Relaxed structures from a DFT study of TaCl5 adsorbed on bare NiAl(110)

They can include metastable forms and reference structures, such as a clean host or a free molecule. Learned potentials proposed many of the starting structures, and made any amorphous part.

A slab (Al32Cl5Ni32Ta), relaxed in r2SCAN+rVV10 with the first 32 atoms held:
70
Lattice="11.4299 0 0 -5.7149 8.0822 0 0 0 27" pbc="T T F"
Al 1.429 0 5
Al 4.286 0 5
Al 7.144 0 5
Al 10.001 0 5
Ni 0 2.021 5
Ni 2.857 2.021 5
Ni 5.715 2.021 5
Ni 8.572 2.021 5
Al -1.429 4.041 5
Al 1.429 4.041 5
Al 4.286 4.041 5
Al 7.144 4.041 5
Ni -2.857 6.062 5
Ni 0 6.062 5
Ni 2.857 6.062 5
Ni 5.715 6.062 5
Ni 0 0 7.021
Ni 2.857 0 7.021
Ni 5.715 0 7.021
Ni 8.572 0 7.021
Al -1.429 2.021 7.021
Al 1.429 2.021 7.021
Al 4.286 2.021 7.021
Al 7.144 2.021 7.021
Ni -2.857 4.041 7.021
Ni 0 4.041 7.021
Ni 2.857 4.041 7.021
Ni 5.715 4.041 7.021
Al -4.286 6.062 7.021
Al -1.429 6.062 7.021
Al 1.429 6.062 7.021
Al 4.286 6.062 7.021
Al 7.132 0 9.015
Al 10 0.001 9.034
Ni 2.837 2.019 9.044
Ni 5.715 2.024 8.99
Al -1.426 4.042 9.017
Al 1.425 4.042 9.018
Al 4.29 4.04 9.018
Al 7.141 4.039 9.018
Ni -0.001 6.056 8.991
Ni 2.878 6.062 9.043
Al -4.285 8.08 9.034
Al -1.419 8.081 9.017
Ni 0.002 2.006 9.067
Ni 8.593 2.018 9.054
Ni -2.877 6.062 9.053
Ni 5.712 6.075 9.066
Ni 2.903 0.001 10.893
Ni -2.856 4.039 10.903
Ni -0.002 4.03 10.902
Ni 2.858 4.04 10.901
Ni 5.714 4.049 10.902
Ni 0 8.081 10.931
Ni 2.807 8.078 10.89
Ni -5.714 8.081 11.014
Al 4.317 2.028 11.115
Al 7.11 2.031 11.113
Al -1.396 6.049 11.114
Al 1.397 6.051 11.115
Al -1.435 2.029 11.26
Al 1.435 2.03 11.265
Al 7.151 6.046 11.257
Al 4.28 6.052 11.266
Ta -5.71 8.08 13.429
Cl 9.723 1.723 13.647
Cl -4.01 6.343 13.649
Cl 1.66 1.781 13.656
Cl 4.056 6.303 13.655
Cl -5.709 8.079 15.804

A slab (Al32Cl5Ni32Ta), relaxed in r2SCAN+rVV10 with the first 32 atoms held:
70
Lattice="11.4299 0 0 -5.7149 8.0822 0 0 0 27" pbc="T T F"
Al 1.429 0 5
Al 4.286 0 5
Al 7.144 0 5
Al 10.001 0 5
Ni 0 2.021 5
Ni 2.857 2.021 5
Ni 5.715 2.021 5
Ni 8.572 2.021 5
Al -1.429 4.041 5
Al 1.429 4.041 5
Al 4.286 4.041 5
Al 7.144 4.041 5
Ni -2.857 6.062 5
Ni 0 6.062 5
Ni 2.857 6.062 5
Ni 5.715 6.062 5
Ni 0 0 7.021
Ni 2.857 0 7.021
Ni 5.715 0 7.021
Ni 8.572 0 7.021
Al -1.429 2.021 7.021
Al 1.429 2.021 7.021
Al 4.286 2.021 7.021
Al 7.144 2.021 7.021
Ni -2.857 4.041 7.021
Ni 0 4.041 7.021
Ni 2.857 4.041 7.021
Ni 5.715 4.041 7.021
Al -4.286 6.062 7.021
Al -1.429 6.062 7.021
Al 1.429 6.062 7.021
Al 4.286 6.062 7.021
Ni 0.003 2.016 8.992
Ni 5.689 2.002 9.048
Ni 8.577 2.017 8.994
Al -1.427 4.038 9.031
Al 1.427 4.043 8.992
Al 7.144 4.032 8.983
Al 4.289 4.051 9.026
Ni 5.722 6.069 8.976
Al 4.293 8.081 9.002
Al 1.456 0.004 9.073
Al 7.133 0.003 9.073
Ni 2.873 2.016 9.075
Ni -2.843 6.064 9.066
Ni 0 6.085 9.082
Ni 2.833 6.074 9.063
Al -1.461 8.08 9.065
Ni 8.671 0.006 10.909
Ni 11.397 0.006 10.911
Ni 0.043 4.039 10.885
Ni 5.769 4.048 10.881
Ni 8.516 4.02 10.899
Ni 2.826 4.054 10.897
Ni 5.605 0.013 11.043
Al -1.417 2.046 11.132
Al 7.161 1.988 11.092
Al 1.384 2.058 11.102
Al 4.325 6.034 11.107
Al 7.1 6.048 11.08
Ni 2.847 0.021 11.154
Al 4.319 2.108 11.217
Al -1.428 5.977 11.178
Al 1.437 6.069 11.262
Ta -0.806 7.965 13.41
Cl 2.529 0.097 13.468
Cl 1.549 6.796 13.466
Cl 4.737 2.328 13.57
Cl -1.442 5.631 13.605
Cl 5.559 0.073 15.641

A slab (Al32Cl5Ni32Ta), relaxed in rev-vdW-DF2 with the first 32 atoms held:
70
Lattice="11.5225 0 0 -5.7612 8.1476 0 0 0 27.2187" pbc="T T F"
Al 1.441 0 5.04
Al 4.321 0 5.04
Al 7.202 0 5.04
Al 10.082 0 5.04
Ni 0 2.037 5.04
Ni 2.88 2.037 5.04
Ni 5.761 2.037 5.04
Ni 8.641 2.037 5.04
Al -1.441 4.074 5.04
Al 1.441 4.074 5.04
Al 4.321 4.074 5.04
Al 7.202 4.074 5.04
Ni -2.88 6.111 5.04
Ni 0 6.111 5.04
Ni 2.88 6.111 5.04
Ni 5.761 6.111 5.04
Ni 0 0 7.078
Ni 2.88 0 7.078
Ni 5.761 0 7.078
Ni 8.641 0 7.078
Al -1.441 2.037 7.078
Al 1.441 2.037 7.078
Al 4.321 2.037 7.078
Al 7.202 2.037 7.078
Ni -2.88 4.074 7.078
Ni 0 4.074 7.078
Ni 2.88 4.074 7.078
Ni 5.761 4.074 7.078
Al -4.321 6.111 7.078
Al -1.441 6.111 7.078
Al 1.441 6.111 7.078
Al 4.321 6.111 7.078
Al 4.334 -0.001 9.09
Al 7.189 0.001 9.09
Al 10.082 0.002 9.108
Ni 0.002 2.023 9.133
Ni 2.86 2.036 9.114
Ni 5.762 2.042 9.063
Ni 8.662 2.036 9.126
Al -1.438 4.076 9.092
Al 1.436 4.076 9.093
Al 4.325 4.072 9.093
Al 7.199 4.073 9.092
Ni -2.901 6.113 9.126
Ni -0.001 6.106 9.063
Ni 2.901 6.112 9.114
Ni 5.759 6.125 9.133
Al -4.321 8.146 9.108
Ni 2.926 0.003 10.977
Ni 5.761 0.001 11.027
Ni -2.881 4.074 10.995
Ni -0.001 4.066 10.996
Ni 2.881 4.074 10.994
Ni 5.762 4.083 10.996
Ni 2.836 8.146 10.977
Ni 0 0.001 11.105
Al 4.349 2.046 11.22
Al 7.171 2.048 11.219
Al -1.41 6.101 11.22
Al 1.412 6.103 11.22
Al -1.445 2.049 11.356
Al 1.445 2.046 11.36
Al 4.316 6.102 11.361
Al 7.206 6.099 11.356
Ta 0.001 0.001 13.548
Cl 9.809 1.743 13.758
Cl 1.672 1.784 13.765
Cl -4.048 6.407 13.76
Cl 4.089 6.366 13.765
Cl -0.002 0.002 15.923

A slab (Al32Cl5Ni32Ta), relaxed in vdW-DF2 with the first 32 atoms held:
70
Lattice="11.7522 0 0 -5.8761 8.3101 0 0 0 27.7614" pbc="T T F"
Al 1.469 0 5.141
Al 4.407 0 5.141
Al 7.346 0 5.141
Al 10.283 0 5.141
Ni 0 2.078 5.141
Ni 2.938 2.078 5.141
Ni 5.876 2.078 5.141
Ni 8.814 2.078 5.141
Al -1.469 4.155 5.141
Al 1.469 4.155 5.141
Al 4.407 4.155 5.141
Al 7.346 4.155 5.141
Ni -2.938 6.233 5.141
Ni 0 6.233 5.141
Ni 2.938 6.233 5.141
Ni 5.876 6.233 5.141
Ni 0 0 7.219
Ni 2.938 0 7.219
Ni 5.876 0 7.219
Ni 8.814 0 7.219
Al -1.469 2.078 7.219
Al 1.469 2.078 7.219
Al 4.407 2.078 7.219
Al 7.346 2.078 7.219
Ni -2.938 4.155 7.219
Ni 0 4.155 7.219
Ni 2.938 4.155 7.219
Ni 5.876 4.155 7.219
Al -4.407 6.233 7.219
Al -1.469 6.233 7.219
Al 1.469 6.233 7.219
Al 4.407 6.233 7.219
Ni 5.877 2.086 9.234
Ni 0 6.225 9.234
Al 4.424 -0.001 9.272
Al 7.328 0.001 9.272
Al 10.296 0.002 9.313
Ni 0.002 2.061 9.302
Ni 2.916 2.074 9.28
Ni 8.836 2.074 9.293
Al -1.467 4.158 9.281
Al 1.466 4.158 9.282
Al 4.41 4.153 9.282
Al 7.343 4.153 9.281
Ni -2.96 6.237 9.293
Ni 2.961 6.237 9.28
Ni 5.874 6.25 9.302
Al -4.421 8.309 9.313
Ni 2.993 0.004 11.196
Ni 0 4.143 11.231
Ni -2.938 4.156 11.229
Ni 2.938 4.156 11.228
Ni 5.876 4.168 11.23
Ni 2.883 8.307 11.196
Ni 5.876 0.001 11.257
Ni 0 0.001 11.421
Al 7.312 2.089 11.448
Al -1.436 6.222 11.448
Al 4.438 2.087 11.45
Al 1.438 6.224 11.45
Al -1.482 2.095 11.6
Al 1.482 2.092 11.605
Al -4.395 6.216 11.599
Al 4.395 6.219 11.605
Ta 0.001 0.001 13.95
Cl 1.709 1.817 14.108
Cl 10.008 1.783 14.104
Cl -4.132 6.529 14.105
Cl 4.167 6.495 14.108
Cl -0.002 0.002 16.362
